Relaxed point defects in ZrP2S7 (Fddd)

Each is one defect in a periodic cell, named by the atoms that it adds and removes. Nearby atoms may have rearranged, and its site needn't be the most stable one. Unless it was free, the lattice is the bulk crystal's, which may come from another functional.

One S vacancy (P24S83Zr12, charge +2), loosely relaxed in r2SCAN+rVV10:
119
Lattice="0 14.9088 0 12.9402 7.4544 0 0 7.4544 -14.8919" pbc="T T T"
S 5.729 12.58 -14.356
Zr 5.418 16.756 -14.441
S 10.002 19.997 -14.359
S 1.464 20.083 -14.402
S 5.071 20.926 -14.36
Zr 9.668 24.141 -14.422
Zr 1.166 9.485 -14.265
S 9.505 13.479 -14.339
S 0.817 13.59 -14.317
S 12.429 14.921 -13.533
S 3.718 14.845 -13.308
S 7.117 18.684 -13.328
S 7.972 22.249 -13.316
S 2.84 11.305 -13.246
S 11.435 26.047 -13.159
P 5.483 13.906 -12.863
P 5.35 19.61 -12.865
P 9.728 21.301 -12.853
P 1.207 21.425 -12.894
P 9.664 12.153 -12.831
P 1.087 12.302 -12.813
S 6.799 15.399 -12.651
S 8.318 25.596 -12.666
S 2.506 8.008 -12.591
S 4.053 18.103 -12.628
S 12.68 18.269 -12.59
S 11.035 22.804 -12.621
S 5.446 12.665 -11.164
S 9.694 13.422 -11.17
S 1.073 20.178 -11.229
S 5.381 20.873 -11.18
S 1.146 13.516 -11.113
S 9.688 20.065 -11.15
S 2.452 10.719 -9.699
S 4.057 15.407 -9.704
S 12.66 15.463 -9.744
S 6.738 18.143 -9.688
S 8.332 22.821 -9.714
S 11.041 25.585 -9.722
P 1.031 6.52 -9.5
P 9.735 12.174 -9.459
P 5.379 13.922 -9.466
P 5.416 19.631 -9.472
P 9.661 21.341 -9.469
P 1.151 12.216 -9.444
S 2.798 7.432 -9.039
S 7.975 11.236 -9.02
S 7.131 14.867 -8.996
S 3.652 18.699 -9.021
S 12.318 18.739 -9.031
S 11.416 22.296 -9.021
S 0.746 5.168 -8.053
S 5.094 12.588 -7.994
S 10.023 13.497 -7.986
S 9.409 20.024 -7.97
S 5.679 20.964 -7.993
Zr 1.079 9.348 -7.902
S 1.405 13.524 -7.947
Zr 5.381 16.783 -7.885
Zr 9.669 24.222 -7.937
Zr 3.217 5.616 -7.023
Zr 7.543 13.052 -6.992
Zr 11.868 20.487 -7.003
S 12.178 24.708 -6.953
S 7.228 8.845 -6.926
S 3.534 9.799 -6.906
S 2.891 16.328 -6.926
S 11.532 16.356 -6.924
S 7.826 17.26 -6.868
S 1.49 7.539 -5.897
S 0.639 11.138 -5.863
S 9.275 11.1 -5.898
S 5.803 14.966 -5.867
S 4.91 18.578 -5.851
S 10.128 22.425 -5.884
P 3.129 17.668 -5.457
P 11.892 23.349 -5.537
P 3.257 8.465 -5.431
P 7.509 10.169 -5.441
P 7.558 15.909 -5.409
P 11.815 17.656 -5.426
S 1.823 4.26 -5.227
S 4.564 6.964 -5.207
S 6.201 11.662 -5.192
S 8.889 14.424 -5.195
S 0.299 14.473 -5.214
S 10.517 19.16 -5.157
S 11.764 9.827 -3.783
S 3.052 16.402 -3.753
S 7.565 8.907 -3.744
S 3.234 9.705 -3.723
S 11.837 16.371 -3.74
S 7.519 17.146 -3.695
S 11.298 21.724 -2.367
S 1.909 6.941 -2.269
S 8.897 11.67 -2.285
S 6.162 14.386 -2.258
S 4.543 4.101 -2.184
S 0.301 11.605 -2.184
P 11.524 8.727 -2.125
P 7.597 10.161 -2.052
P 3.125 17.615 -2.052
P 3.214 8.445 -2.035
P 7.476 15.877 -2.019
P 11.882 17.569 -2.023
S 4.974 7.496 -1.579
S 5.834 11.084 -1.584
S 9.246 14.944 -1.574
S 1.437 3.731 -1.482
S 10.154 18.564 -1.514
S 7.904 8.835 -0.575
S 3.253 16.159 -0.633
S 2.946 9.754 -0.533
S 11.517 9.789 -0.502
Zr 7.529 13.014 -0.464
S 12.139 16.246 -0.539
S 7.213 17.181 -0.511
Zr 3.268 5.623 -0.44
Zr 11.933 20.181 -0.226

One S vacancy (P24S83Zr12, charge -2), relaxed in r2SCAN+rVV10:
119
Lattice="0 14.9088 0 12.9402 7.4544 0 0 7.4544 -14.8919" pbc="T T T"
Zr 1.098 9.427 -14.424
S 5.831 12.65 -14.369
Zr 5.394 16.746 -14.442
S 5.092 20.963 -14.368
Zr 9.73 24.21 -14.42
S 0.979 13.542 -14.283
S 9.398 13.499 -14.313
S 10.016 20.025 -14.34
S 1.389 20.071 -14.347
S 3.01 11.122 -13.529
S 3.742 14.839 -13.296
S 12.287 14.864 -13.301
S 7.113 18.697 -13.33
S 7.991 22.299 -13.326
S 11.441 26.142 -13.3
P 5.519 13.928 -12.873
P 5.349 19.631 -12.889
P 9.741 21.343 -12.851
P 1.122 21.408 -12.865
P 9.682 12.165 -12.844
S 4.028 18.144 -12.669
S 12.854 18.258 -12.691
S 2.443 7.971 -12.633
P 1.417 12.28 -12.647
S 6.793 15.456 -12.599
S 11.072 22.822 -12.621
S 8.375 25.571 -12.612
S 5.443 12.652 -11.188
S 1.076 20.147 -11.17
S 9.652 20.108 -11.152
S 5.384 20.873 -11.19
S 9.713 13.419 -11.148
P 0.739 12.279 -9.691
S 4.023 15.368 -9.718
S 12.65 15.424 -9.703
S 6.723 18.116 -9.727
S 8.302 22.912 -9.739
S 11.066 25.597 -9.671
S 2.241 10.8 -9.648
P 1.031 6.498 -9.474
P 5.352 13.888 -9.49
P 5.416 19.619 -9.495
P 9.576 21.384 -9.466
P 9.746 12.176 -9.45
S 2.806 7.408 -9.038
S 7.981 11.241 -9.009
S 7.102 14.843 -9.013
S 3.657 18.686 -9.04
S 11.354 22.293 -9.043
S 12.085 18.576 -8.808
S 1.178 13.541 -8.056
S 0.767 5.16 -7.993
S 5.076 12.571 -8
S 10.001 13.507 -7.97
S 9.267 20.105 -7.97
S 5.7 20.953 -8.026
Zr 1.055 9.427 -7.914
Zr 5.366 16.756 -7.919
Zr 9.701 24.2 -7.896
Zr 3.231 5.618 -7.025
Zr 7.532 13.039 -6.999
Zr 11.851 20.481 -7.035
S 7.227 8.863 -6.907
S 3.545 9.821 -6.918
S 2.901 16.307 -6.948
S 7.844 17.215 -6.913
S 12.169 24.633 -6.894
S 11.564 16.2 -6.781
S 1.547 7.522 -5.912
S 9.267 11.119 -5.88
S 5.807 14.961 -5.884
S 4.951 18.562 -5.915
S 10.11 22.419 -5.872
S 0.655 11.09 -5.812
P 3.294 8.472 -5.457
P 3.182 17.633 -5.463
P 7.508 10.182 -5.423
P 7.568 15.898 -5.426
P 11.832 17.606 -5.389
P 11.887 23.317 -5.393
S 1.887 4.235 -5.228
S 4.615 6.972 -5.241
S 6.193 11.675 -5.184
S 8.87 14.396 -5.178
S 10.496 19.081 -5.189
S 0.225 14.364 -5.114
S 3.212 16.38 -3.785
S 7.546 8.934 -3.723
S 3.26 9.688 -3.729
S 11.835 9.69 -3.717
S 11.885 16.383 -3.66
S 7.548 17.148 -3.724
S 4.6 4.171 -2.257
S 1.932 6.906 -2.335
S 8.899 11.677 -2.263
S 6.223 14.4 -2.267
S 0.269 11.689 -2.219
S 10.481 21.883 -2.207
P 3.21 8.405 -2.054
P 3.264 17.605 -2.057
P 11.802 8.474 -1.99
P 7.585 10.184 -2.023
P 7.528 15.9 -2.021
P 11.915 17.634 -1.982
S 1.5 3.635 -1.634
S 4.987 7.51 -1.574
S 5.826 11.12 -1.566
S 9.288 14.961 -1.563
S 0.608 14.978 -1.534
S 10.145 18.563 -1.532
S 3.53 16.199 -0.665
S 2.926 9.721 -0.553
S 7.869 8.865 -0.539
S 11.548 9.823 -0.529
S 12.196 16.307 -0.497
S 7.252 17.218 -0.534
Zr 3.246 5.571 -0.412
Zr 7.561 13.041 -0.448
Zr 11.866 20.528 -0.423

One Zr vacancy (P24S84Zr11, charge -4), relaxed in r2SCAN+rVV10:
119
Lattice="0 14.9088 0 12.9402 7.4544 0 0 7.4544 -14.8919" pbc="T T T"
S 0.768 13.408 -14.372
Zr 5.379 16.794 -14.441
S 10.013 19.996 -14.363
S 1.389 20.131 -14.37
S 5.084 20.999 -14.362
Zr 9.719 24.201 -14.442
S 5.758 12.643 -14.345
S 9.338 13.443 -14.346
S 3.69 14.935 -13.355
S 11.406 26.06 -13.353
S 7.099 18.726 -13.315
S 7.999 22.269 -13.316
S 2.992 11.475 -13.214
S 12.104 14.609 -13.212
P 1.052 12.026 -12.913
P 9.673 12.123 -12.886
P 5.422 13.963 -12.886
P 5.34 19.678 -12.879
P 9.757 21.317 -12.88
P 1.105 21.513 -12.911
S 6.737 15.458 -12.612
S 4.023 18.195 -12.641
S 11.075 22.8 -12.642
S 8.359 25.536 -12.613
S 2.404 7.969 -12.547
S 12.692 18.116 -12.547
S 5.38 12.711 -11.161
S 1.14 13.439 -11.181
S 9.712 13.376 -11.163
S 1.015 20.1 -11.179
S 9.706 20.075 -11.17
S 5.392 20.921 -11.171
S 2.434 10.694 -9.69
S 4.053 15.441 -9.693
S 12.66 15.391 -9.687
S 6.738 18.164 -9.697
S 8.362 22.834 -9.699
S 11.042 25.559 -9.691
P 1.023 6.407 -9.528
P 9.725 12.145 -9.482
P 1.133 12.225 -9.529
P 5.367 13.943 -9.482
P 5.425 19.667 -9.484
P 9.674 21.331 -9.484
S 2.776 7.377 -9.025
S 7.967 11.212 -8.998
S 7.127 14.874 -8.998
S 3.673 18.718 -9.035
S 12.319 18.712 -9.025
S 11.427 22.279 -9.034
S 0.771 5.133 -7.974
S 5.088 12.614 -7.996
S 1.387 13.498 -7.975
S 10.005 13.475 -7.996
S 9.402 20.012 -8
S 5.696 20.987 -8
Zr 1.077 9.317 -7.939
Zr 5.375 16.811 -7.886
Zr 9.723 24.186 -7.885
Zr 3.206 5.606 -7
Zr 7.547 13.044 -7.005
Zr 11.893 20.482 -7
S 7.25 8.834 -6.876
S 3.548 9.777 -6.92
S 11.545 16.312 -6.921
S 2.927 16.356 -6.935
S 7.849 17.252 -6.877
S 12.17 24.643 -6.934
S 1.512 7.536 -5.881
S 0.643 11.097 -5.881
S 9.275 11.121 -5.883
S 5.82 14.967 -5.883
S 4.943 18.604 -5.897
S 10.156 22.394 -5.896
P 3.271 8.472 -5.419
P 7.527 10.174 -5.41
P 7.57 15.912 -5.41
P 3.187 17.643 -5.394
P 11.823 17.617 -5.419
P 11.913 23.355 -5.394
S 1.885 4.251 -5.2
S 4.572 6.967 -5.189
S 6.203 11.669 -5.207
S 0.276 14.383 -5.202
S 8.892 14.416 -5.206
S 10.525 19.124 -5.187
S 7.562 8.942 -3.709
S 3.245 9.724 -3.731
S 11.851 9.661 -3.742
S 3.252 16.427 -3.743
S 11.851 16.364 -3.732
S 7.535 17.145 -3.709
S 4.658 4.291 -2.277
S 1.901 6.987 -2.264
S 0.257 11.646 -2.264
S 8.865 11.721 -2.305
S 6.232 14.366 -2.305
S 10.442 21.798 -2.275
P 3.203 8.463 -2.012
P 7.591 10.209 -2.011
P 7.507 15.879 -2.011
P 11.895 17.624 -2.012
P 11.729 8.438 -1.937
P 3.373 17.649 -1.939
S 1.646 3.708 -1.557
S 4.996 7.597 -1.581
S 5.825 11.143 -1.57
S 0.514 14.923 -1.554
S 9.273 14.945 -1.57
S 10.103 18.491 -1.581
S 11.242 9.81 -0.672
S 3.861 16.278 -0.673
S 7.857 8.9 -0.517
S 2.923 9.816 -0.549
Zr 7.549 13.044 -0.457
S 12.175 16.271 -0.549
S 7.241 17.187 -0.517
Zr 3.218 5.488 -0.434
Zr 11.88 20.597 -0.433

One P vacancy (P23S84Zr12, charge -3), loosely relaxed in r2SCAN+rVV10:
119
Lattice="0 14.9088 0 12.9402 7.4544 0 0 7.4544 -14.8919" pbc="T T T"
S 0.788 13.509 -14.568
Zr 5.381 16.74 -14.452
Zr 9.723 24.257 -14.46
Zr 1.046 9.442 -14.394
S 10.006 20.071 -14.427
S 5.707 12.569 -14.348
S 9.385 13.534 -14.314
S 1.392 20.118 -14.335
S 5.08 20.969 -14.337
S 2.747 11.328 -13.36
S 3.668 14.857 -13.349
S 12.276 14.89 -13.277
S 7.113 18.694 -13.33
S 7.991 22.31 -13.339
S 11.429 26.177 -13.309
P 5.404 13.896 -12.885
P 5.35 19.622 -12.874
P 9.77 21.378 -12.914
P 9.667 12.195 -12.848
P 1.028 12.444 -12.817
P 1.109 21.427 -12.831
S 4.028 18.131 -12.669
S 12.657 18.302 -12.738
S 11.078 22.877 -12.699
S 2.4 8.022 -12.581
S 6.726 15.392 -12.635
S 8.362 25.596 -12.638
S 1.092 13.576 -11.268
S 9.802 20.117 -11.258
S 5.348 12.64 -11.182
S 1.089 20.118 -11.178
S 5.369 20.848 -11.164
S 9.686 13.427 -11.142
S 12.624 15.325 -9.655
S 4.008 15.388 -9.72
S 6.723 18.087 -9.726
S 11.047 25.597 -9.683
S 8.347 22.71 -9.615
P 9.722 12.162 -9.45
P 5.295 13.878 -9.483
P 5.417 19.578 -9.473
P 9.792 21.303 -9.506
P 1.018 6.423 -9.438
S 1.819 10.91 -9.396
S 12.731 18.568 -9.093
S 11.466 22.38 -9.095
S 2.797 7.324 -8.996
S 7.958 11.222 -9.023
S 7.066 14.807 -9.019
S 3.653 18.646 -9.021
S 9.706 19.835 -8.169
S 0.771 5.069 -7.965
S 5.028 12.551 -7.998
S 9.97 13.499 -7.97
S 1.379 13.766 -7.957
S 5.709 20.889 -7.986
Zr 5.358 16.72 -7.904
Zr 9.713 24.151 -7.887
Zr 1.043 9.271 -7.8
Zr 12.302 20.506 -7.236
Zr 3.231 5.542 -6.983
Zr 7.509 13.014 -7.005
S 7.199 8.845 -6.902
S 3.6 9.693 -6.916
S 2.911 16.247 -6.879
S 7.851 17.191 -6.931
S 12.16 24.612 -6.875
S 11.505 16.325 -6.797
S 9.236 11.131 -5.9
S 5.81 14.945 -5.874
S 4.97 18.527 -5.887
S 10.03 22.496 -5.866
S 1.569 7.405 -5.805
S 0.745 11.044 -5.802
P 3.325 8.379 -5.443
P 7.493 10.174 -5.436
P 7.579 15.882 -5.44
P 3.218 17.577 -5.413
P 11.833 17.724 -5.399
P 11.843 23.289 -5.375
S 1.903 4.16 -5.175
S 4.637 6.878 -5.186
S 6.172 11.663 -5.19
S 8.866 14.373 -5.18
S 10.583 19.22 -5.157
S 0.187 14.403 -4.972
S 3.313 9.666 -3.757
S 7.553 17.154 -3.754
S 7.536 8.937 -3.719
S 11.772 9.72 -3.715
S 3.275 16.333 -3.712
S 11.888 16.443 -3.685
S 1.921 6.939 -2.354
S 4.593 4.196 -2.285
S 8.869 11.697 -2.283
S 6.195 14.433 -2.251
S 0.278 11.741 -2.214
S 10.486 21.9 -2.2
P 3.223 8.423 -2.071
P 11.791 8.507 -2.007
P 7.566 10.196 -2.035
P 7.517 15.927 -2.041
P 3.289 17.604 -2.026
P 11.912 17.686 -2.021
S 1.526 3.646 -1.627
S 4.98 7.496 -1.573
S 5.81 11.132 -1.564
S 9.271 14.982 -1.587
S 10.143 18.617 -1.557
S 0.609 15.03 -1.524
S 2.923 9.74 -0.579
S 7.245 17.257 -0.568
Zr 3.197 5.568 -0.48
S 7.858 8.878 -0.548
S 11.53 9.837 -0.524
Zr 7.544 13.062 -0.456
S 3.546 16.322 -0.514
S 12.182 16.366 -0.526
Zr 11.863 20.562 -0.426

One interstitial S atom (P24S85Zr12, charge -2), loosely relaxed in r2SCAN+rVV10:
121
Lattice="0 14.9088 0 12.9402 7.4544 0 0 7.4544 -14.8919" pbc="T T T"
S 9.945 19.911 -14.657
Zr 1.046 9.318 -14.435
Zr 5.414 16.822 -14.404
S 5.016 21.018 -14.366
Zr 9.724 24.001 -14.358
S 5.798 12.623 -14.338
S 9.382 13.368 -14.302
S 0.916 13.561 -14.341
S 1.374 20.018 -14.302
S 2.906 11.209 -13.353
S 12.262 14.836 -13.293
S 3.745 14.864 -13.305
S 7.035 18.736 -13.293
S 8.049 22.084 -13.293
S 11.451 26.033 -13.273
P 1.173 12.2 -12.879
P 5.524 13.959 -12.864
P 5.278 19.69 -12.89
P 9.773 20.932 -12.909
P 9.682 12.044 -12.816
P 1.083 21.366 -12.845
S 12.69 18.253 -12.716
S 11.094 22.496 -12.717
S 2.39 7.963 -12.621
S 6.828 15.46 -12.634
S 3.987 18.17 -12.64
S 8.404 25.433 -12.548
S 9.741 17.556 -12.357
S 9.78 19.327 -11.436
S 5.472 12.713 -11.164
S 1.211 13.436 -11.166
S 9.7 13.379 -11.179
S 5.324 20.927 -11.17
S 1.067 20.126 -11.137
S 2.485 10.674 -9.701
S 12.658 15.424 -9.701
S 4.065 15.455 -9.719
S 6.735 18.187 -9.711
P 9.796 21.436 -9.695
S 8.347 22.939 -9.585
S 11.052 25.615 -9.645
P 1.025 6.478 -9.45
P 1.178 12.184 -9.476
P 5.384 13.968 -9.471
P 5.411 19.671 -9.482
P 9.74 12.191 -9.434
S 12.354 18.697 -9.062
S 2.793 7.407 -9.003
S 7.955 11.31 -8.991
S 7.132 14.915 -8.993
S 3.658 18.72 -9.002
S 11.511 22.446 -8.91
S 9.505 20.09 -8.111
S 0.758 5.16 -7.959
S 5.075 12.648 -7.992
S 1.426 13.508 -7.997
S 10.008 13.537 -7.965
S 5.687 20.985 -7.986
Zr 1.075 9.356 -7.9
Zr 5.394 16.829 -7.897
Zr 9.664 24.188 -7.879
Zr 11.81 20.549 -7.093
Zr 3.229 5.616 -6.988
Zr 7.537 13.081 -6.981
S 7.177 8.902 -6.911
S 3.545 9.799 -6.894
S 2.909 16.353 -6.914
S 11.541 16.366 -6.923
S 7.845 17.311 -6.87
S 12.137 24.785 -6.777
S 1.51 7.541 -5.871
S 0.646 11.137 -5.879
S 9.208 11.147 -5.864
S 5.807 15.028 -5.876
S 4.942 18.604 -5.861
S 10.085 22.451 -5.838
P 3.272 8.474 -5.413
P 7.441 10.219 -5.427
P 7.56 15.972 -5.399
P 3.177 17.665 -5.42
P 11.809 17.69 -5.429
P 11.853 23.376 -5.395
S 1.88 4.261 -5.167
S 4.582 6.974 -5.183
S 6.14 11.732 -5.197
S 0.233 14.43 -5.214
S 8.876 14.476 -5.184
S 10.508 19.178 -5.18
S 11.828 16.388 -3.753
S 7.448 8.946 -3.74
S 3.248 9.711 -3.706
S 3.193 16.406 -3.731
S 7.509 17.198 -3.68
S 11.811 9.652 -3.647
S 8.774 11.732 -2.449
S 1.958 6.924 -2.287
S 6.144 14.426 -2.3
S 4.612 4.179 -2.221
S 0.246 11.607 -2.194
S 10.486 21.784 -2.199
P 7.543 10.212 -2.065
P 3.231 8.444 -2.016
P 11.797 8.38 -1.98
P 7.462 15.901 -2.002
P 3.245 17.634 -2.014
P 11.866 17.561 -2
S 1.505 3.689 -1.552
S 5.774 11.121 -1.557
S 9.217 14.934 -1.596
S 5.005 7.536 -1.547
S 0.623 14.909 -1.532
S 10.122 18.48 -1.479
S 12.155 16.179 -0.566
S 3.5 16.274 -0.567
S 7.894 8.961 -0.536
S 2.919 9.747 -0.523
S 11.516 9.708 -0.507
Zr 7.513 13.025 -0.485
Zr 3.312 5.601 -0.432
S 7.221 17.137 -0.442
Zr 11.841 20.421 -0.398

One interstitial Zr atom (P24S84Zr13, charge +4), loosely relaxed in r2SCAN+rVV10:
121
Lattice="0 14.9088 0 12.9402 7.4544 0 0 7.4544 -14.8919" pbc="T T T"
Zr 1.137 9.179 -14.401
S 0.6 13.537 -14.387
S 9.436 13.563 -14.372
Zr 5.426 16.701 -14.401
S 10.22 20.499 -14.445
Zr 9.657 24.353 -14.442
Zr 9.804 18.081 -14.316
S 1.423 19.978 -14.336
S 5.191 20.91 -14.332
S 5.493 12.437 -14.243
S 7.327 18.619 -13.408
S 12.343 14.765 -13.319
S 3.596 14.879 -13.303
S 7.985 22.361 -13.287
S 11.4 26.193 -13.292
S 2.495 11.204 -13.191
P 0.742 12.214 -12.911
P 9.649 12.259 -12.844
P 5.285 13.826 -12.802
S 12.275 18.089 -12.832
P 5.498 19.676 -12.778
P 1.161 21.274 -12.822
S 6.699 15.264 -12.666
P 9.779 21.604 -12.674
S 8.291 25.703 -12.664
S 2.464 7.887 -12.598
S 4.27 18.128 -12.543
S 11.02 23.105 -12.448
S 0.75 13.361 -11.178
S 9.746 20.17 -11.193
S 5.244 12.622 -11.097
S 9.672 13.486 -11.149
S 1.11 20.044 -11.137
S 5.569 20.894 -11.126
S 2.346 10.639 -9.743
S 12.671 15.337 -9.681
S 3.973 15.401 -9.663
S 6.772 18.098 -9.683
S 8.311 22.847 -9.667
S 11.028 25.636 -9.697
P 0.995 12.08 -9.474
P 9.696 12.208 -9.455
P 1.061 6.411 -9.431
P 5.271 13.898 -9.41
P 5.49 19.601 -9.392
P 9.638 21.384 -9.376
S 2.82 7.358 -8.988
S 7.947 11.251 -9.002
S 7.052 14.822 -9.015
S 12.205 18.58 -8.968
S 3.695 18.719 -9.016
S 11.402 22.298 -8.985
S 1.327 13.442 -8.047
S 9.966 13.547 -7.987
S 9.347 20.002 -7.981
S 0.789 5.091 -7.947
Zr 1.075 9.254 -7.86
S 5.031 12.581 -7.917
Zr 5.358 16.754 -7.87
S 5.745 20.933 -7.928
Zr 9.698 24.255 -7.903
Zr 7.52 13.08 -6.983
Zr 11.842 20.421 -6.987
Zr 3.244 5.57 -6.948
S 3.553 9.758 -6.891
S 2.894 16.316 -6.883
S 7.835 17.217 -6.907
S 12.183 24.672 -6.949
S 7.243 8.873 -6.847
S 11.572 16.216 -6.846
S 0.644 11.08 -5.854
S 9.31 11.168 -5.878
S 10.128 22.399 -5.906
S 1.541 7.499 -5.817
S 5.797 14.961 -5.849
S 4.938 18.553 -5.843
P 11.907 23.307 -5.52
P 3.312 8.433 -5.405
P 7.561 10.237 -5.431
P 7.553 15.912 -5.417
P 3.168 17.632 -5.393
P 11.834 17.577 -5.399
S 4.625 6.942 -5.157
S 0.284 14.38 -5.24
S 8.875 14.434 -5.152
S 10.496 19.061 -5.192
S 1.868 4.22 -5.133
S 6.229 11.675 -5.107
S 11.863 9.634 -3.773
S 7.777 8.937 -3.696
S 3.338 9.702 -3.699
S 11.862 16.332 -3.684
S 3.209 16.366 -3.684
S 7.459 17.22 -3.741
S 10.521 21.682 -2.4
P 11.835 8.228 -2.256
S 6.178 14.431 -2.264
S 4.501 4.24 -2.221
S 1.947 7.039 -2.153
S 0.303 11.598 -2.224
P 7.441 16.009 -2.055
P 3.331 8.484 -1.993
P 7.72 10.125 -2.027
P 3.231 17.617 -2.004
P 11.889 17.59 -2.01
S 9.199 11.57 -1.846
S 6.008 11.104 -1.599
S 0.664 14.884 -1.621
S 9.214 15.081 -1.6
S 10.13 18.57 -1.588
S 1.455 3.616 -1.503
S 5.074 7.495 -1.512
S 11.669 9.551 -0.619
S 8.135 8.809 -0.506
S 3.094 9.851 -0.524
Zr 7.571 13.247 -0.496
S 3.536 16.309 -0.484
S 12.115 16.314 -0.469
S 7.175 17.286 -0.529
Zr 3.146 5.543 -0.39
Zr 11.903 20.421 -0.443

S in place of one P atom (P23S85Zr12, charge +1), loosely relaxed in r2SCAN+rVV10:
120
Lattice="0 14.9088 0 12.9402 7.4544 0 0 7.4544 -14.8919" pbc="T T T"
Zr 1.086 9.286 -14.464
S 5.718 12.59 -14.357
S 9.401 13.5 -14.358
Zr 5.404 16.78 -14.439
S 1.388 20.026 -14.352
Zr 9.698 24.221 -14.441
S 0.787 13.526 -14.278
S 10.024 20.039 -14.347
S 5.087 20.961 -14.349
S 2.823 11.208 -13.33
S 3.682 14.845 -13.325
S 12.298 14.842 -13.333
S 7.121 18.699 -13.322
S 7.985 22.296 -13.315
S 11.43 26.144 -13.328
P 1.062 12.12 -12.883
P 9.67 12.175 -12.873
P 5.448 13.914 -12.87
P 5.36 19.636 -12.867
P 1.117 21.358 -12.878
P 9.748 21.364 -12.867
S 2.436 7.941 -12.65
S 6.756 15.408 -12.632
S 4.047 18.141 -12.633
S 12.676 18.112 -12.622
S 11.057 22.861 -12.626
S 8.353 25.593 -12.638
S 5.402 12.66 -11.174
S 1.092 13.42 -11.214
S 9.709 13.424 -11.174
S 1.081 20.123 -11.167
S 9.718 20.104 -11.165
S 5.398 20.887 -11.167
S 2.413 10.712 -9.707
S 4.038 15.4 -9.706
S 12.673 15.426 -9.698
S 6.747 18.139 -9.704
S 8.362 22.837 -9.69
S 11.052 25.582 -9.713
P 1.048 6.469 -9.481
S 1.119 12.186 -9.459
P 9.742 12.173 -9.478
P 5.359 13.911 -9.476
P 5.433 19.635 -9.473
P 9.675 21.345 -9.468
S 2.799 7.431 -9.009
S 7.982 11.235 -9.017
S 7.118 14.847 -9.017
S 3.67 18.7 -9.019
S 12.322 18.662 -8.961
S 11.442 22.271 -8.998
S 0.778 5.146 -7.997
S 5.077 12.582 -7.997
S 1.376 13.491 -7.97
S 10.018 13.497 -7.993
S 9.405 20.011 -7.981
S 5.703 20.958 -7.986
Zr 5.398 16.773 -7.9
Zr 9.7 24.235 -7.897
Zr 1.069 9.277 -7.849
Zr 3.243 5.584 -6.999
Zr 7.551 13.042 -6.996
S 11.507 16.41 -6.963
S 7.245 8.852 -6.901
S 3.519 9.794 -6.884
S 2.932 16.316 -6.915
S 7.855 17.233 -6.901
Zr 11.812 20.508 -6.946
S 12.169 24.709 -6.922
S 1.49 7.513 -5.853
S 0.628 11.132 -5.854
S 9.273 11.119 -5.876
S 5.825 14.965 -5.879
S 4.956 18.577 -5.877
S 10.148 22.439 -5.855
P 3.256 8.456 -5.404
P 7.512 10.181 -5.418
P 7.585 15.903 -5.42
P 3.195 17.64 -5.427
P 11.796 17.669 -5.402
P 11.912 23.389 -5.44
S 0.307 14.429 -5.259
S 1.882 4.228 -5.201
S 4.577 6.968 -5.195
S 6.197 11.676 -5.194
S 8.906 14.413 -5.199
S 10.484 19.157 -5.14
S 7.548 8.932 -3.722
S 3.225 9.704 -3.713
S 11.898 9.702 -3.73
S 3.222 16.394 -3.727
S 11.835 16.38 -3.744
S 7.546 17.153 -3.723
S 4.593 4.22 -2.257
S 0.271 11.66 -2.263
S 8.904 11.679 -2.258
S 6.195 14.408 -2.26
S 10.517 21.861 -2.273
S 1.887 6.955 -2.234
P 11.837 8.438 -2.037
P 3.202 8.453 -2.011
P 7.59 10.186 -2.024
P 7.508 15.901 -2.025
P 3.269 17.644 -2.029
P 11.891 17.628 -2.028
S 1.511 3.677 -1.561
S 4.966 7.516 -1.572
S 5.828 11.122 -1.57
S 0.654 14.948 -1.585
S 9.27 14.967 -1.569
S 10.135 18.569 -1.573
S 11.562 9.767 -0.558
S 3.541 16.304 -0.559
S 12.165 16.297 -0.555
Zr 3.265 5.595 -0.452
S 7.864 8.86 -0.542
S 2.932 9.781 -0.534
Zr 7.55 13.045 -0.453
S 7.237 17.226 -0.539
Zr 11.861 20.487 -0.456
